Relaxed surfaces of CsHf2Sc2N5 (R-3m)

Miller indices refer to the conventional cell with roughly a = 3.3 Å, c = 44.5 Å. A slab's termination, or an adsorbate's site, needn't be the most stable one. Unless it was free, the lattice is the bulk crystal's, which may come from another functional.

A (0001) slab (2 Cs, 4 Hf, 10 N and 4 Sc atoms), relaxed in r2SCAN with the first 10 atoms held:
20
Lattice="3.261 0 0 0 5.6482 0 0 0 31.2201" pbc="T T F"
N 0 0 13.051
N 1.63 2.824 13.051
Sc 0 1.883 14.323
Sc 1.63 4.707 14.323
N 1.63 0.941 15.61
N 0 3.765 15.61
Sc 0 0 16.897
Sc 1.63 2.824 16.897
N 0 1.883 18.169
N 1.63 4.707 18.169
Cs 0 0.11 8.468
N 0 1.86 10.698
N 1.63 4.732 10.655
Hf 0 3.753 11.581
Hf 1.63 0.956 11.664
Hf 1.63 0.927 19.556
Hf 0 3.777 19.639
N 0 0.023 20.522
N 1.63 2.799 20.565
Cs 0 1.772 22.752

A (0001) slab (1 Cs, 2 Hf, 5 N and 2 Sc atoms), relaxed in r2SCAN with the first 3 atoms held:
10
Lattice="3.261 0 0 -1.6305 2.8241 0 0 0 28.7407" pbc="T T F"
N 0 1.883 13.131
Sc 1.63 0.941 14.418
N 0 0 15.69
N 0 0 8.301
Hf 0 1.883 9.07
N 1.63 0.941 10.625
Sc 0 0 11.771
Hf 0 1.883 17.049
N 1.63 0.941 18.095
Cs 0 0 20.299
